Relaxed structures from a DFT study of a free-standing 1.17 nm thick (001) film of MoSi2 (I4/mmm); 9 atomic layers, both faces Si-terminated and cut 1.29 Å above the next Mo layer, with 9.7 H atoms/nm² adsorbed in an ordered layer on the top face

They can include metastable forms, forms that only their symmetry keeps from distorting, and reference structures, such as a clean host or a free molecule. Many lattices were held, and may come from another functional.

A film (1 H, 3 Mo and 6 Si atoms), relaxed in PBEsol:
10
Lattice="3.2033 0 0 0 3.2033 0 0 0 25.4" pbc="T T F"
Si 0.009 0.009 7.52
Mo 1.61 1.61 8.711
Si 0.008 0.009 10.011
Si 1.609 1.61 11.306
Mo 0.007 0.008 12.595
Si 1.608 1.61 13.907
Si 0.007 0.008 15.241
Mo 1.606 1.61 16.465
H 0.005 1.588 17.411
Si 0.027 3.196 18.199

A film (1 H, 3 Mo and 6 Si atoms), relaxed in PBEsol:
10
Lattice="3.2033 0 0 0 3.2033 0 0 0 25.4" pbc="T T F"
Si 0.016 0.006 7.564
Mo 1.617 1.608 8.786
Si 0.015 0.006 10.057
Si 1.616 1.608 11.352
Mo 0.015 0.006 12.662
Si 1.616 1.608 13.944
Si 0.016 0.007 15.273
Mo 1.616 1.609 16.58
Si 0.018 0.008 17.772
H 1.552 1.589 18.378

A film (1 H, 3 Mo and 6 Si atoms), relaxed in PBEsol:
10
Lattice="3.2033 0 0 0 3.2033 0 0 0 25.4" pbc="T T F"
Si 3.151 3.191 7.541
Mo 1.547 1.591 8.762
Si 3.147 3.195 10.034
Si 1.543 1.593 11.329
Mo 3.145 3.197 12.64
Si 1.542 1.597 13.923
Si 3.149 3.202 15.253
Mo 1.545 1.597 16.558
Si 3.157 0.006 17.755
H 1.389 1.433 18.35

A film (1 H, 3 Mo and 6 Si atoms), relaxed in PBEsol:
10
Lattice="3.2033 0 0 0 3.2033 0 0 0 25.4" pbc="T T F"
Si 0.087 0.083 7.502
Mo 1.688 1.684 8.703
Si 0.087 0.083 9.991
Si 1.688 1.684 11.288
Mo 0.087 0.083 12.582
Si 1.688 1.684 13.894
Si 0.087 0.083 15.208
Mo 1.688 1.684 16.454
Si 0.087 0.083 17.796
H 0.087 0.083 19.303

A film (1 H, 3 Mo and 6 Si atoms), relaxed in r2SCAN:
10
Lattice="3.2033 0 0 0 3.2033 0 0 0 25.4" pbc="T T F"
Si 0.087 0.083 7.496
Mo 1.688 1.684 8.706
Si 0.087 0.083 9.99
Si 1.688 1.684 11.292
Mo 0.087 0.083 12.587
Si 1.688 1.684 13.892
Si 0.087 0.083 15.213
Mo 1.688 1.684 16.463
Si 0.087 0.083 17.795
H 0.087 0.083 19.288
